Relaxed surfaces of NbTi2Si6 (P6222)

Miller indices refer to the conventional cell with roughly a = 8.2 Å, c = 6.6 Å. A slab's termination, or an adsorbate's site, needn't be the most stable one. Unless it was free, the lattice is the bulk crystal's, which may come from another functional.

A (30-31) slab (15 Nb, 90 Si and 30 Ti atoms), relaxed in r2SCAN:
135
Lattice="8.2022 0 0 4.1011 20.9537 0 0 0 24.5218" pbc="T T F"
Si 7.467 8.853 7.45
Si 3.319 15.843 7.43
Si 3.422 1.873 7.499
Nb 6.142 1.897 7.51
Ti 2.015 8.858 7.519
Ti 6.125 15.843 7.534
Si 0.616 1.738 7.611
Si 4.712 8.711 7.579
Si 8.795 15.61 7.616
Si 5.645 6.371 7.807
Ti 8.278 6.465 7.829
Si 9.752 13.337 7.835
Nb 4.164 13.459 7.826
Si 5.665 20.387 7.816
Ti 8.244 20.421 7.842
Si 2.677 6.453 7.896
Si 6.757 13.428 7.94
Si 10.797 20.405 7.945
Nb 2.039 3.94 8.201
Si 4.77 3.909 8.192
Si 7.585 3.956 8.193
Si 3.498 10.906 8.185
Ti 6.151 10.907 8.21
Si 8.878 10.884 8.196
Si 4.773 17.836 8.177
Si 7.566 17.913 8.235
Ti 10.212 17.882 8.199
Si 3.445 8.069 9.649
Ti 2.057 1.1 9.725
Si 4.753 1.107 9.724
Si 7.534 1.127 9.65
Nb 6.149 8.081 9.723
Si 8.852 8.064 9.728
Si 4.729 15.07 9.725
Si 7.535 15.066 9.681
Ti 10.229 15.06 9.72
Nb 4.104 19.557 9.948
Si 1.318 5.639 10.044
Ti 4.107 5.595 9.968
Si 6.917 5.604 9.993
Si 2.815 12.62 9.986
Si 5.405 12.587 10.02
Ti 8.207 12.575 9.969
Si 6.893 19.588 9.999
Si 9.503 19.582 10.037
Si 0.659 3.182 10.319
Si 8.835 17.14 10.342
Si 3.441 3.15 10.442
Ti 6.159 3.152 10.395
Nb 2.064 10.143 10.396
Si 4.751 10.18 10.352
Si 3.425 17.095 10.444
Ti 6.164 17.123 10.379
Si 7.549 10.135 10.465
Si 0.662 0.262 11.916
Si 3.43 0.295 11.866
Ti 6.129 0.279 11.896
Si 4.763 7.233 11.926
Ti 2.048 7.259 11.921
Si 7.535 7.293 11.888
Nb 6.128 14.236 11.903
Si 8.848 14.213 11.922
Si 3.416 14.25 11.865
Si 2.796 4.804 12.261
Si 5.43 4.804 12.261
Nb 8.212 4.804 12.261
Ti 4.112 11.786 12.271
Si 6.893 11.77 12.26
Si 9.514 11.805 12.271
Si 5.413 18.757 12.251
Ti 8.214 18.776 12.251
Si 10.995 18.792 12.262
Ti 2.048 2.35 12.601
Si 7.535 2.315 12.634
Si 4.763 2.375 12.596
Ti 6.129 9.329 12.625
Si 8.864 9.346 12.606
Si 4.747 16.349 12.599
Nb 10.229 16.326 12.619
Si 3.43 9.313 12.656
Si 7.518 16.312 12.656
Si 3.441 6.458 14.079
Ti 6.159 6.456 14.127
Ti 10.265 13.439 14.143
Si 7.527 13.467 14.078
Nb 6.165 20.419 14.125
Si 11.65 20.428 14.057
Si 8.861 6.426 14.203
Si 4.734 13.422 14.179
Si 8.852 20.382 14.17
Si 1.318 3.969 14.478
Si 6.917 4.004 14.529
Si 2.792 10.974 14.523
Si 5.401 10.981 14.485
Si 6.917 17.942 14.536
Si 9.506 17.975 14.502
Ti 4.107 4.014 14.554
Nb 8.205 11.005 14.574
Ti 4.106 17.987 14.553
Si 0.65 1.544 14.794
Nb 6.149 1.528 14.799
Ti 2.057 8.508 14.797
Si 4.753 8.502 14.798
Si 3.434 15.496 14.841
Ti 6.127 15.502 14.802
Si 8.83 15.492 14.797
Si 3.445 1.54 14.873
Si 7.534 8.482 14.872
Nb 2.039 5.668 16.321
Si 4.77 5.699 16.329
Si 7.585 5.652 16.329
Si 3.465 12.649 16.287
Ti 6.111 12.68 16.323
Si 8.874 12.726 16.345
Si 4.777 19.678 16.326
Si 7.599 19.656 16.337
Ti 10.252 19.655 16.312
Si 2.677 3.156 16.626
Si 6.696 10.157 16.577
Si 10.858 17.134 16.582
Ti 8.278 3.143 16.693
Si 5.645 3.237 16.715
Ti 4.143 10.141 16.679
Si 9.766 10.175 16.705
Nb 8.265 17.103 16.695
Si 5.651 17.225 16.686
Si 4.712 0.898 16.943
Si 8.818 7.871 16.91
Si 4.694 14.952 16.906
Ti 2.015 0.751 17.003
Si 3.422 7.735 17.023
Nb 6.142 7.712 17.011
Ti 10.226 14.719 16.988
Si 7.467 0.756 17.072
Si 7.42 14.719 17.092

A (11-21) slab (9 Nb, 54 Si and 18 Ti atoms), relaxed in r2SCAN:
81
Lattice="10.5097 0 0 0.9077 10.4704 0 0 0 25.2589" pbc="T T F"
Si 2.648 6.99 7.399
Si 3.043 1.207 7.627
Si 7.177 8.221 7.65
Si 9.768 2.645 8.149
Si 6.653 5.973 8.102
Si 3.365 9.368 8.057
Ti 1.858 3.247 8.578
Si 3.671 5.103 8.588
Nb 5.941 10.23 8.646
Si 6.865 1.56 8.688
Ti 9.146 6.753 8.654
Si 11.036 8.537 8.728
Nb 0.56 0.473 9.098
Ti 4.663 7.45 9.124
Ti 7.75 3.926 9.175
Ti 4.73 2.815 9.64
Si 10.221 4.517 9.627
Ti 8.847 9.746 9.649
Nb 1.544 6.333 9.741
Si 2.959 1.004 9.961
Si 7.062 7.977 9.976
Si 8.857 1.633 10.168
Si 5.617 5.174 10.218
Si 2.488 8.685 10.283
Si 5.842 0.581 10.942
Si 0.748 2.38 10.855
Si 2.589 4.088 10.889
Si 8.028 5.82 10.871
Si 9.898 7.565 10.943
Si 4.868 9.341 10.895
Si 10.779 9.894 11.429
Si 6.631 2.884 11.457
Si 3.477 6.437 11.485
Ti 1.799 0.066 12.047
Nb 9.106 3.545 11.989
Si 0.567 5.281 12.005
Ti 5.931 7.033 12.047
Si 3.78 1.802 12.085
Si 7.889 8.8 12.105
Ti 7.756 0.701 12.629
Nb 4.54 4.208 12.629
Ti 1.339 7.699 12.629
Si 10.186 1.268 13.154
Ti 1.606 3.066 13.212
Si 7.002 4.757 13.174
Ti 8.903 6.581 13.211
Si 3.815 8.259 13.254
Nb 5.714 10.072 13.27
Si 5.679 2.011 13.802
Si 2.412 5.459 13.774
Si 9.754 8.954 13.83
Si 8.041 2.598 14.317
Si 1.641 9.631 14.316
Si 2.633 0.872 14.388
Si 9.908 4.325 14.363
Si 4.828 6.141 14.37
Si 6.689 7.828 14.404
Si 3.485 3.218 15.041
Si 10.767 6.639 14.976
Si 7.641 10.155 15.09
Si 0.568 2.02 15.283
Si 7.869 5.507 15.298
Nb 2.682 7.376 15.518
Ti 9.161 0.396 15.61
Ti 5.912 3.899 15.618
Si 4.649 9.046 15.631
Ti 4.543 0.986 16.084
Ti 1.3 4.365 16.135
Nb 8.605 7.85 16.16
Si 11.084 8.58 16.531
Si 6.978 1.663 16.571
Nb 8.929 3.333 16.613
Ti 2.515 10.31 16.605
Si 3.723 5.151 16.671
Ti 5.729 6.797 16.681
Si 6.553 9.335 17.11
Si 2.599 2.255 17.157
Si 10.01 5.825 17.202
Si 0.314 1.928 17.609
Si 7.659 5.44 17.632
Si 1.932 6.333 17.86

A (0001) slab (6 Nb, 36 Si and 12 Ti atoms), relaxed in r2SCAN:
54
Lattice="8.2022 0 0 -4.1011 7.1033 0 0 0 25.7595" pbc="T T F"
Nb 4.101 0 7.437
Ti -0.049 2.336 7.39
Si 2.694 2.41 7.379
Si 5.415 2.424 7.446
Si -1.314 4.679 7.446
Si 1.407 4.693 7.379
Ti 4.15 4.767 7.39
Si 1.391 0.108 7.461
Si 2.71 6.996 7.461
Si 0.632 1.16 9.607
Si 3.455 1.231 9.581
Ti 6.157 1.174 9.589
Si 4.734 3.524 9.594
Si -0.633 3.579 9.594
Nb 2.051 3.552 9.631
Ti -2.056 5.929 9.589
Si 0.646 5.872 9.581
Si 3.469 5.943 9.607
Si 7.54 1.14 11.794
Ti 2.042 1.18 11.768
Si 4.755 1.227 11.763
Si 3.451 3.511 11.816
Nb -2.051 3.552 11.779
Si 0.65 3.592 11.816
Si -0.653 5.876 11.763
Ti 2.059 5.923 11.768
Si -3.439 5.963 11.794
Si 2.786 2.359 13.943
Si 1.315 4.744 13.943
Nb 4.101 0 13.981
Si 6.884 0.003 13.965
Ti 0.001 2.358 13.991
Si 5.416 2.372 13.997
Si -1.314 4.731 13.997
Ti 4.1 4.745 13.991
Si -2.783 7.1 13.965
Nb 2.051 3.552 16.129
Si 0.689 1.127 16.152
Si 3.416 1.242 16.165
Ti 6.163 1.184 16.171
Si 4.762 3.495 16.179
Si -0.661 3.608 16.179
Ti -2.062 5.919 16.171
Si 0.685 5.862 16.165
Si 3.412 5.976 16.152
Si 4.709 1.202 18.313
Si -0.602 1.258 18.298
Nb -2.051 3.552 18.323
Si 4.703 5.845 18.298
Si -0.608 5.901 18.313
Ti 2.047 1.126 18.369
Si 0.741 3.538 18.38
Si 3.361 3.565 18.38
Ti 2.054 5.977 18.369

A (11-22) slab (15 Nb, 90 Si and 30 Ti atoms), relaxed in r2SCAN:
135
Lattice="10.5097 0 0 0 14.2067 0 0 0 27.6512" pbc="T T F"
Si 7.546 3.378 7.531
Si 7.573 8.114 7.511
Si 7.504 12.879 7.519
Si 10.032 2.354 7.752
Si 10.03 7.089 7.766
Si 10.166 11.814 7.82
Si 1.521 3.645 8.021
Si 1.536 8.349 8.034
Si 1.676 13.112 8.087
Ti 6.551 5.86 8.247
Ti 6.481 1.158 8.289
Nb 6.516 10.605 8.293
Nb 9.442 0 8.723
Ti 9.408 4.751 8.719
Ti 9.412 9.469 8.71
Ti 1.774 1.218 9.143
Ti 1.749 5.949 9.143
Si 5.524 8.264 9.1
Si 5.544 13.024 9.113
Si 5.482 3.578 9.155
Nb 1.79 10.661 9.169
Si 8.333 2.317 9.568
Si 8.344 7.067 9.59
Si 8.363 11.803 9.554
Si 4.293 5.952 9.751
Si 4.308 10.66 9.788
Si 4.273 1.193 9.87
Si 0.679 3.499 10.181
Si 0.675 8.266 10.197
Si 0.674 12.931 10.186
Si 7.228 0.004 10.459
Si 7.192 4.74 10.463
Si 7.218 9.472 10.475
Nb 3.183 3.574 10.738
Ti 3.171 8.304 10.728
Ti 3.202 13.035 10.704
Si 10.226 10.695 10.83
Si 10.235 1.225 10.865
Si 10.224 5.965 10.858
Ti 6.158 2.35 11.281
Nb 6.164 7.1 11.283
Ti 6.163 11.834 11.264
Si 2.091 1.237 11.682
Nb 9.129 3.554 11.702
Si 2.101 5.969 11.69
Ti 9.133 8.275 11.705
Si 2.118 10.705 11.705
Ti 9.123 13.033 11.7
Si 5.091 0.005 12.041
Si 5.096 4.756 12.041
Si 5.085 9.499 12.018
Si 8.049 1.143 12.585
Si 1.113 3.521 12.607
Si 8.063 5.881 12.596
Si 1.099 8.256 12.605
Si 8.046 10.62 12.565
Si 1.08 12.995 12.593
Si 3.966 7.14 12.938
Si 3.955 11.87 12.935
Si 3.97 2.399 12.952
Ti 0.002 1.198 13.444
Si 6.988 3.622 13.362
Ti 0.02 5.946 13.429
Si 7.014 8.359 13.387
Nb 0.014 10.674 13.427
Si 7.009 13.079 13.373
Nb 2.962 0.041 13.826
Ti 2.962 4.786 13.826
Ti 2.962 9.505 13.826
Ti 5.922 1.198 14.207
Ti 5.904 5.946 14.222
Nb 5.91 10.674 14.224
Si 9.446 3.622 14.289
Si 9.42 8.359 14.264
Si 9.425 13.079 14.278
Si 1.954 2.399 14.7
Si 1.958 7.14 14.713
Si 1.969 11.87 14.716
Si 4.81 3.521 15.044
Si 4.824 8.256 15.047
Si 8.385 1.143 15.066
Si 8.371 5.881 15.055
Si 8.387 10.62 15.086
Si 4.844 12.995 15.058
Si 0.833 0.005 15.61
Si 0.828 4.756 15.61
Si 0.839 9.499 15.634
Nb 7.304 3.554 15.95
Ti 7.3 8.275 15.946
Si 3.806 10.705 15.946
Si 3.833 1.237 15.969
Si 3.822 5.969 15.961
Ti 7.311 13.033 15.951
Ti 10.275 2.35 16.37
Nb 10.269 7.1 16.368
Ti 10.271 11.834 16.387
Si 6.198 1.225 16.786
Si 6.21 5.965 16.793
Si 6.208 10.695 16.821
Nb 2.74 3.574 16.913
Ti 2.753 8.304 16.923
Ti 2.722 13.035 16.947
Si 9.206 0.004 17.192
Si 9.242 4.74 17.188
Si 9.215 9.472 17.176
Si 5.244 3.499 17.471
Si 5.249 8.266 17.454
Si 5.249 12.931 17.466
Si 1.651 1.193 17.782
Si 1.631 5.952 17.9
Si 1.615 10.66 17.863
Si 8.101 2.317 18.083
Si 8.09 7.067 18.061
Si 8.07 11.803 18.097
Ti 4.15 1.218 18.508
Si 0.442 3.578 18.496
Ti 4.175 5.949 18.508
Nb 4.134 10.661 18.482
Si 0.379 13.024 18.539
Si 0.4 8.264 18.551
Nb 6.991 0 18.928
Ti 7.026 4.751 18.932
Ti 7.021 9.469 18.941
Ti 9.952 1.158 19.362
Ti 9.883 5.86 19.404
Nb 9.917 10.605 19.358
Si 4.403 3.645 19.63
Si 4.388 8.349 19.618
Si 4.248 13.112 19.565
Si 6.267 11.814 19.831
Si 6.401 2.354 19.899
Si 6.404 7.089 19.886
Si 8.887 3.378 20.121
Si 8.86 8.114 20.14
Si 8.93 12.879 20.132

A (10-13) slab (15 Nb, 90 Si and 30 Ti atoms), relaxed in r2SCAN with the first 54 atoms held:
135
Lattice="8.2022 0 0 4.1011 22.3001 0 0 0 25.6193" pbc="T T F"
Ti 2.061 10.818 10.893
Si 4.76 10.783 10.903
Si 7.542 10.87 10.891
Si 7.543 18.216 10.903
Si 4.762 18.296 10.865
Ti 10.243 18.251 10.893
Si 1.318 2.259 11.24
Nb 4.101 2.259 11.24
Si 6.884 2.259 11.24
Si 8.863 8.522 11.615
Si 3.442 8.601 11.576
Ti 6.142 8.567 11.587
Si 3.441 15.948 11.589
Ti 6.162 16 11.587
Si 8.861 16.035 11.576
Ti 8.202 0.007 11.934
Si 9.519 22.295 11.924
Si 2.784 0.003 11.95
Nb 2.051 6.298 12.286
Si 4.757 6.254 12.286
Si 7.546 6.335 12.261
Si 7.546 13.695 12.312
Nb 10.253 13.732 12.286
Si 4.757 13.776 12.287
Si 5.418 20.036 12.649
Ti 8.202 20.023 12.639
Si 10.986 20.027 12.623
Ti 6.162 4.03 12.986
Si 8.861 3.995 12.997
Si 3.441 4.082 12.984
Si 3.442 11.428 12.997
Ti 6.142 11.463 12.986
Si 8.863 11.508 12.958
Nb 4.101 17.771 13.333
Si 6.884 17.771 13.333
Si 9.52 17.771 13.333
Si 4.762 1.734 13.708
Ti 2.04 1.779 13.68
Si 7.543 1.814 13.669
Ti 2.061 9.212 13.68
Si 4.76 9.247 13.669
Si 7.542 9.16 13.682
Si 5.418 15.507 14.017
Ti 8.202 15.52 14.027
Si 10.986 15.515 14.043
Si 3.445 6.907 14.405
Nb 6.152 6.944 14.379
Si 8.859 6.988 14.38
Si 4.757 21.766 14.379
Si 7.546 21.847 14.354
Nb 10.253 21.81 14.379
Ti 4.101 13.235 14.732
Si 6.885 13.239 14.716
Si 9.519 13.248 14.742
Si 4.697 6.779 7.25
Si 4.017 1.116 7.389
Si 11.888 21.801 7.427
Si 7.643 7.122 7.526
Ti 2.203 7.273 7.546
Ti 6.218 21.854 7.49
Si 9.052 5.113 8.144
Si 7.518 19.672 8.104
Si 3.503 4.922 8.156
Nb 6.303 4.983 8.17
Si 4.774 19.683 8.188
Nb 10.256 19.795 8.205
Si 9.736 11.417 8.436
Ti 4.112 11.331 8.519
Si 6.844 11.225 8.582
Ti 2.092 2.716 8.784
Si 4.9 2.773 8.769
Si 3.459 17.654 8.841
Si 7.476 2.65 8.857
Ti 6.128 17.489 8.85
Si 8.756 17.633 8.851
Si 2.758 9.119 9.127
Nb 8.269 9.075 9.138
Si 5.486 9.159 9.084
Ti 6.163 0.385 9.426
Si 0.651 0.539 9.383
Ti 10.251 15.411 9.462
Si 3.438 0.348 9.573
Si 7.653 15.297 9.593
Si 4.673 15.351 9.575
Ti 4.123 6.825 9.84
Si 6.923 6.805 9.847
Si 1.363 6.81 9.859
Si 8.852 13.068 10.043
Si 3.441 13.124 10.121
Nb 6.14 13.119 10.204
Nb 6.17 20.489 10.248
Si 11.653 20.455 10.233
Si 8.856 20.552 10.165
Si 2.817 4.5 10.531
Ti 8.223 4.504 10.551
Si 5.437 4.556 10.556
Si 11.639 19.66 15.013
Ti 2.029 4.72 15.098
Si 4.756 4.739 15.08
Si 7.517 4.67 15.073
Ti 6.14 19.594 15.131
Si 8.822 19.442 15.194
Nb 8.283 10.983 15.43
Si 2.78 10.985 15.463
Si 0.638 2.447 15.714
Si 5.537 11.016 15.652
Si 3.425 2.363 15.786
Ti 6.136 2.418 15.766
Si 4.856 17.222 15.817
Si 7.478 17.296 15.754
Ti 10.301 17.319 15.79
Si 9.491 8.614 16.095
Ti 4.134 8.773 16.095
Si 6.781 8.799 16.105
Si 7.534 0.215 16.41
Si 4.669 0.253 16.427
Si 3.513 15.043 16.434
Nb 6.236 15.025 16.425
Si 8.956 14.953 16.429
Nb 2.013 0.16 16.455
Ti 8.21 6.419 16.791
Si 5.469 6.525 16.85
Si 2.862 6.617 16.76
Si 7.4 12.776 17.052
Ti 10.312 12.805 17.062
Ti 10.253 20.341 17.098
Si 4.728 12.96 17.237
Si 4.061 18.929 17.189
Si 7.741 20.428 17.175
Nb 3.927 4.229 17.448
Si 6.711 4.305 17.448
Si 1.199 4.093 17.493
Ti 8.035 1.96 18.073
Si 2.51 2.143 18.075
Si 5.561 2.407 18.361

A (10-12) slab (12 Nb, 72 Si and 24 Ti atoms), relaxed in r2SCAN:
108
Lattice="8.2022 0 0 0 15.6527 0 0 0 26.7435" pbc="T T F"
Si 0.634 1.098 7.41
Ti 6.22 1.228 7.54
Si 3.35 1.216 7.567
Si 5.658 5.377 7.949
Ti 0.021 5.386 8.009
Si 2.647 5.194 8.127
Si 8.163 10.758 8.226
Si 7.627 14.772 8.448
Si 3.632 9.276 8.467
Ti 6.157 9.354 8.481
Nb 2.141 14.754 8.454
Si 4.869 14.822 8.451
Si 1.383 3.158 8.714
Si 6.881 3.294 8.849
Nb 4.167 3.245 8.925
Si 0.773 12.646 9.33
Si 4.704 7.213 9.375
Nb 2.017 7.344 9.411
Si 3.384 12.587 9.412
Ti 6.207 12.55 9.36
Si 7.481 7.251 9.461
Ti 0.033 1.11 9.943
Si 2.824 1.072 9.937
Si 5.463 1.083 9.91
Si 4.727 10.519 10.25
Ti 2.038 10.373 10.324
Si 3.442 5.253 10.444
Si 0.671 5.162 10.45
Ti 6.135 5.184 10.492
Si 7.504 10.314 10.474
Si 1.336 14.608 10.9
Ti 4.111 14.572 10.913
Si 6.913 14.559 10.853
Ti 2.034 3.045 11.367
Si 4.756 3.018 11.425
Si 7.542 3.101 11.361
Si 3.434 8.228 11.387
Si 0.646 8.299 11.362
Nb 6.136 8.259 11.402
Si 2.786 12.408 11.841
Si 5.422 12.444 11.845
Nb 8.185 12.43 11.841
Si 0.669 0.858 12.398
Si 3.464 0.946 12.367
Nb 6.165 0.906 12.379
Ti 2.03 6.139 12.396
Si 7.553 6.103 12.437
Si 4.746 6.172 12.404
Si 1.307 10.273 12.821
Ti 4.089 10.277 12.833
Si 6.878 10.266 12.921
Si 3.445 3.942 13.385
Si 0.679 4.015 13.356
Ti 6.17 4.001 13.372
Ti 2.069 14.399 13.371
Si 4.78 14.386 13.388
Si 7.546 14.459 13.359
Si 2.777 8.135 13.822
Si 5.408 8.128 13.922
Ti 8.19 8.123 13.911
Si 4.77 1.889 14.346
Si 0.645 12.228 14.339
Si 3.452 12.297 14.307
Ti 6.131 12.261 14.348
Nb 2.064 1.842 14.364
Si 7.565 1.802 14.376
Si 1.321 5.956 14.898
Nb 4.084 5.97 14.903
Si 6.887 5.993 14.903
Nb 2.035 10.142 15.341
Si 0.655 15.383 15.319
Si 4.747 10.101 15.382
Si 7.536 10.172 15.356
Si 3.441 15.3 15.382
Ti 6.135 15.356 15.376
Ti 0.01 3.829 15.83
Si 5.437 3.793 15.844
Si 2.812 3.842 15.89
Si 3.403 8.086 16.269
Si 7.543 13.148 16.299
Ti 2.034 13.217 16.251
Si 4.772 13.239 16.293
Ti 6.139 8.027 16.42
Si 0.626 7.881 16.494
Ti 4.134 1.638 16.8
Si 1.362 1.665 16.834
Si 6.925 1.676 16.807
Si 7.485 5.813 17.332
Si 3.379 11.15 17.283
Nb 6.118 11.057 17.332
Si 4.874 5.755 17.414
Ti 2.106 5.851 17.384
Si 0.603 11.188 17.369
Nb 0.066 15.156 17.819
Si 2.78 15.106 17.894
Si 5.484 15.243 18.029
Si 0.768 3.578 18.293
Si 3.526 3.628 18.296
Nb 6.242 3.646 18.29
Ti 2.056 9.046 18.263
Si 7.733 9.124 18.276
Si 4.062 7.643 18.518
Si 6.748 13.207 18.617
Ti 4.122 13.015 18.734
Si 1.557 13.023 18.795
Ti 2.119 1.52 19.203
Si 7.451 1.531 19.176
Si 4.735 1.65 19.334

A (20-21) slab (12 Nb, 72 Si and 24 Ti atoms), relaxed in r2SCAN with the first 36 atoms held:
108
Lattice="8.2022 0 0 4.1011 14.9388 0 0 0 26.3196" pbc="T T F"
Si 0.66 2.012 11.547
Si 3.445 6.99 11.549
Si 3.442 1.982 11.631
Ti 6.142 2 11.598
Si 1.317 4.503 11.602
Ti 4.101 4.487 11.604
Si 6.885 4.479 11.589
Si 8.859 6.95 11.624
Nb 6.152 6.982 11.593
Si 4.757 8.941 12.604
Nb 10.253 8.909 12.635
Si 5.418 11.388 12.626
Ti 8.202 11.404 12.624
Si 10.986 11.412 12.639
Si 7.543 13.909 12.597
Ti 10.243 13.891 12.63
Si 7.546 8.901 12.679
Si 4.762 13.88 12.681
Si 4.76 0.897 13.639
Si 7.542 5.89 13.644
Si 7.542 0.843 13.709
Ti 2.061 0.879 13.671
Si 2.783 3.366 13.676
Si 5.419 3.366 13.676
Nb 8.202 3.366 13.676
Si 4.76 5.836 13.714
Ti 2.061 5.853 13.681
Ti 6.142 7.78 14.723
Si 8.863 7.792 14.672
Ti 4.101 10.267 14.728
Si 6.885 10.26 14.713
Si 9.519 10.284 14.726
Si 8.859 12.73 14.748
Nb 6.152 12.763 14.718
Si 11.647 12.771 14.674
Si 3.442 7.763 14.755
Si 8.838 4.179 7.43
Si 3.358 9.24 7.402
Ti 6.213 4.295 7.501
Si 9.749 6.606 7.471
Nb 4.162 6.814 7.451
Si 8.774 8.901 7.534
Ti 6.135 9.202 7.519
Si 3.466 4.308 7.587
Si 6.754 6.763 7.583
Si 4.787 11.085 8.459
Si 7.564 11.138 8.544
Ti 10.212 11.112 8.482
Si 5.653 13.66 8.465
Ti 8.24 13.668 8.481
Si 0.596 1.061 8.602
Si 3.499 1.167 8.565
Nb 6.156 1.214 8.565
Si 10.8 13.636 8.569
Si 4.777 3.156 9.439
Nb 2.082 3.132 9.5
Si 7.565 3.131 9.5
Si 5.391 5.622 9.507
Ti 8.182 5.636 9.49
Si 2.784 5.659 9.527
Si 7.547 8.138 9.533
Ti 10.239 8.117 9.535
Si 4.733 8.121 9.565
Si 7.538 0.116 10.53
Ti 6.171 10.045 10.538
Si 8.849 10.072 10.499
Nb 4.106 12.527 10.464
Si 6.892 12.544 10.517
Si 9.511 12.53 10.541
Ti 2.052 0.08 10.597
Si 4.764 0.063 10.61
Si 3.432 10.013 10.587
Si 3.442 4.723 15.713
Si 4.758 14.725 15.711
Si 1.324 2.214 15.751
Ti 4.11 2.241 15.846
Si 6.919 2.236 15.803
Ti 6.163 4.73 15.781
Si 8.857 4.691 15.831
Si 7.54 14.687 15.765
Nb 10.249 14.671 15.784
Si 7.495 11.627 16.608
Ti 2.061 6.634 16.733
Si 4.745 6.652 16.747
Si 7.547 6.637 16.811
Si 2.719 9.128 16.815
Si 5.383 9.115 16.788
Ti 10.269 11.686 16.831
Nb 8.19 9.155 16.879
Si 4.752 11.61 16.874
Si 2.672 1.073 17.774
Nb 2.04 3.611 17.81
Si 7.597 3.628 17.82
Ti 6.171 13.527 17.779
Si 11.774 13.583 17.768
Si 8.717 13.983 17.828
Ti 8.29 1.1 17.85
Si 5.692 1.271 17.904
Si 4.764 3.66 17.862
Si 8.844 5.678 18.743
Si 3.423 10.466 18.686
Nb 6.15 5.562 18.808
Ti 4.158 7.973 18.847
Si 6.781 8.043 18.787
Ti 6.124 10.491 18.78
Si 8.376 11.775 18.753
Si 3.401 5.551 18.851
Si 9.772 7.97 18.874

A (10-10) slab (12 Nb, 72 Si and 24 Ti atoms), relaxed in r2SCAN:
108
Lattice="8.2022 0 0 0 13.142 0 0 0 28.9867" pbc="T T F"
Nb 4.101 12.047 7.452
Si 1.612 11.773 7.648
Si 6.59 12.321 7.648
Si 0.757 3.264 8.527
Si 7.445 7.687 8.527
Ti 2.059 1.05 8.614
Si 4.744 1.099 8.617
Ti 6.185 3.287 8.632
Ti 2.017 7.665 8.632
Si 3.458 9.852 8.617
Ti 6.143 9.902 8.614
Si 7.58 1.195 8.677
Si 3.488 3.27 8.695
Si 4.715 7.681 8.695
Si 0.623 9.757 8.677
Ti 0 5.476 9.673
Si 2.742 5.467 9.679
Si 5.461 5.485 9.679
Ti 0 12.047 9.676
Si 5.362 12.021 9.801
Si 2.841 12.073 9.801
Si 3.449 1.092 10.91
Nb 2.053 3.281 10.948
Si 4.762 3.292 10.899
Si 3.44 7.66 10.899
Nb 6.149 7.67 10.948
Si 4.754 9.86 10.91
Si 0.666 1.075 11.009
Nb 6.148 1.105 10.958
Si 7.569 3.31 10.978
Si 0.634 7.641 10.978
Nb 2.054 9.847 10.958
Si 7.536 9.876 11.009
Si 1.318 5.501 12.088
Ti 4.101 5.476 12.068
Si 6.884 5.45 12.088
Si 6.885 12.042 12.139
Si 1.317 12.051 12.139
Ti 4.101 12.047 12.165
Ti 2.067 1.089 13.324
Si 7.547 1.115 13.284
Si 0.674 3.275 13.27
Si 3.438 3.3 13.35
Ti 6.147 3.284 13.3
Ti 2.055 7.668 13.3
Si 4.764 7.651 13.35
Si 7.529 7.677 13.27
Si 0.655 9.837 13.284
Ti 6.135 9.862 13.324
Si 4.762 1.095 13.37
Si 3.44 9.857 13.37
Nb 0 5.476 14.493
Si 2.774 5.477 14.469
Si 5.428 5.474 14.469
Nb 0 12.047 14.494
Si 2.774 12.045 14.518
Si 5.428 12.048 14.518
Si 3.438 1.08 15.637
Si 4.762 3.286 15.616
Si 3.44 7.666 15.616
Si 4.764 9.871 15.637
Si 0.674 1.106 15.717
Ti 6.147 1.097 15.687
Ti 2.067 3.291 15.662
Si 7.547 3.266 15.703
Si 0.655 7.686 15.703
Ti 6.135 7.66 15.662
Si 7.529 9.846 15.717
Ti 2.055 9.855 15.687
Si 1.317 5.471 16.848
Ti 4.101 5.476 16.822
Si 6.885 5.48 16.848
Si 1.318 12.021 16.898
Ti 4.101 12.047 16.919
Si 6.884 12.072 16.898
Nb 2.053 1.099 18.038
Si 7.569 1.071 18.009
Si 0.666 3.305 17.978
Nb 6.148 3.276 18.028
Si 7.536 7.646 17.978
Nb 2.054 7.676 18.028
Si 0.634 9.881 18.009
Nb 6.149 9.852 18.038
Si 4.762 1.089 18.088
Si 3.449 3.289 18.077
Si 4.754 7.663 18.077
Si 3.44 9.863 18.088
Si 2.841 5.45 19.185
Si 5.362 5.502 19.185
Ti 0 5.476 19.311
Ti 0 12.047 19.314
Si 5.461 12.038 19.308
Si 2.742 12.056 19.308
Si 3.488 1.11 20.292
Si 7.58 3.186 20.31
Si 0.623 7.766 20.31
Si 4.715 9.841 20.292
Ti 6.185 1.094 20.354
Ti 2.059 3.331 20.373
Si 4.744 3.281 20.37
Ti 6.143 7.621 20.373
Si 3.458 7.67 20.37
Ti 2.017 9.858 20.354
Si 0.757 1.116 20.459
Si 7.445 9.835 20.459
Si 6.59 5.202 21.338
Si 1.612 5.75 21.338
Nb 4.101 5.476 21.535
